Relaxed structures: Fm-3m Al(111) on P63/mmc Zr3Al3C5(0001)

4 cells of Al(111) on 3 of Zr3Al3C5(0001), with [1-10] along [1-100]; the film is strained by +3.0% and +3.0% in the plane and −2.2% along its normal. The learned potential PET-MAD placed the film on the substrate, for up to three pairs of terminations. DFT then relaxed up to 6 Å on each side of the interface, with the rest of the substrate held and the rest of the film rigid, and the same atoms of each slab alone.

The interface (Al33C15Zr9), relaxed in r2SCAN+rVV10:
57
Lattice="0 5.7924 0 -5.0164 -2.8962 0 0 0 40.32" pbc="T T F"
Al -3.348 -0.002 7.279
Al -0.003 -0.002 7.279
Al -1.675 2.894 7.279
C -1.675 0.963 7.481
C -3.348 3.859 7.481
C -0.003 3.859 7.481
Al -3.343 -1.93 9.446
Al -5.015 0.966 9.446
Al -1.671 0.966 9.446
C -5.015 -2.895 10.327
C -3.343 0.001 10.327
C -1.671 2.897 10.327
Zr -1.672 -0.965 11.752
Zr -3.344 1.931 11.752
Zr 0 1.931 11.752
C -3.344 -1.931 13.005
C -1.672 0.965 13.005
C 0 3.862 13.005
Zr -3.343 0 14.399
Zr -5.015 2.896 14.406
Zr -1.671 2.896 14.399
C -1.673 -0.966 15.777
C -3.342 1.93 15.778
C 0 1.933 15.778
Zr -3.337 -1.926 17.065
Zr -1.68 0.97 17.065
Zr 0 3.854 17.066
C -3.343 0 18.53
C -1.672 2.896 18.529
C -5.016 2.896 18.651
Al -3.317 1.918 19.355
Al -0.002 1.958 19.353
Al -1.695 4.811 19.354
Al -5.007 2.878 21.646
Al -4.992 -0.03 21.876
Al -2.513 1.434 21.876
Al -2.499 4.348 21.879
Al -4.201 -1.485 24.112
Al -1.639 -0.038 24.109
Al -4.172 1.457 24.104
Al -1.66 2.881 24.094
Al -3.332 -0.018 26.388
Al -0.824 1.43 26.388
Al -3.332 2.879 26.388
Al -0.824 4.327 26.388
Al -5.004 -0.018 28.635
Al -2.496 1.43 28.635
Al -5.004 2.878 28.635
Al -2.496 4.327 28.635
Al -4.167 -1.467 30.877
Al -1.659 -0.019 30.877
Al -4.167 1.429 30.877
Al -1.659 2.878 30.877
Al -3.336 -0.014 33.154
Al -0.828 1.435 33.154
Al -3.336 2.883 33.154
Al -0.828 4.331 33.154

The strained slab of Fm-3m Al(111) alone (Al24), relaxed in r2SCAN+rVV10:
24
Lattice="0 5.7924 0 -5.0164 -2.8962 0 0 0 25.6" pbc="T T F"
Al -4.998 0 7.106
Al -2.49 1.448 7.107
Al -4.998 2.897 7.106
Al -2.49 4.345 7.107
Al -4.168 -1.456 9.396
Al -1.659 -0.008 9.396
Al -4.168 1.44 9.396
Al -1.659 2.888 9.396
Al -3.334 -0.009 11.676
Al -0.826 1.439 11.676
Al -3.334 2.887 11.676
Al -0.826 4.335 11.676
Al -5.006 -0.009 13.923
Al -2.498 1.439 13.923
Al -5.006 2.887 13.923
Al -2.498 4.335 13.923
Al -4.169 -1.458 16.165
Al -1.661 -0.01 16.165
Al -4.169 1.438 16.165
Al -1.661 2.886 16.165
Al -3.338 -0.005 18.442
Al -0.83 1.443 18.442
Al -3.338 2.891 18.442
Al -0.83 4.339 18.442

The interface (Al33C15Zr9), relaxed in r2SCAN+rVV10:
57
Lattice="0 5.7924 0 -5.0164 -2.8962 0 0 0 40.32" pbc="T T F"
Al -5.016 -0.964 7.399
Al -1.671 -0.964 7.399
Al -3.344 1.932 7.399
C -3.343 -0.001 7.836
C -5.015 2.896 7.836
C -1.671 2.896 7.836
Zr -3.346 -1.931 9.618
Zr -1.674 0.966 9.618
Zr -0.002 3.862 9.618
C -3.345 1.929 10.827
C -0.001 1.929 10.827
C -1.673 4.826 10.827
Zr -3.344 0 12.226
Zr 0 0 12.226
Zr -1.672 2.896 12.226
C -3.344 -1.931 13.61
C -1.672 0.965 13.61
C 0 3.862 13.61
Zr -1.669 -0.963 14.84
Zr -3.348 1.932 14.841
Zr -0.001 1.927 14.84
C -0.002 0 16.349
C -3.346 0 16.492
C -1.674 2.896 16.501
Al -3.401 -1.96 17.108
Al -1.62 0.931 17.11
Al -5.015 1.028 17.11
Al -3.347 -0.001 18.908
Al -1.675 2.895 18.889
C -1.686 0.975 19.141
C -0.006 3.843 19.139
C -3.33 3.867 19.136
Al -0.001 -0.001 19.408
Al -2.921 -1.627 21.169
Al -4.952 0.432 21.172
Al -2.173 1.186 21.175
Al -0.018 -0.002 22.053
Al -1.658 2.922 23.603
Al -4.099 -1.392 23.907
Al -1.754 0.062 23.924
Al -4.17 1.374 23.924
Al -3.336 0.017 26.155
Al -0.827 1.465 26.155
Al -3.336 2.914 26.155
Al -0.827 4.362 26.155
Al -5.008 -2.879 28.402
Al -2.499 -1.431 28.402
Al -5.008 0.017 28.402
Al -2.499 1.465 28.402
Al -4.17 -1.432 30.643
Al -1.662 0.016 30.643
Al -4.17 1.465 30.643
Al -1.662 2.913 30.643
Al -3.339 0.022 32.92
Al -0.831 1.47 32.92
Al -3.339 2.918 32.92
Al -0.831 4.366 32.92
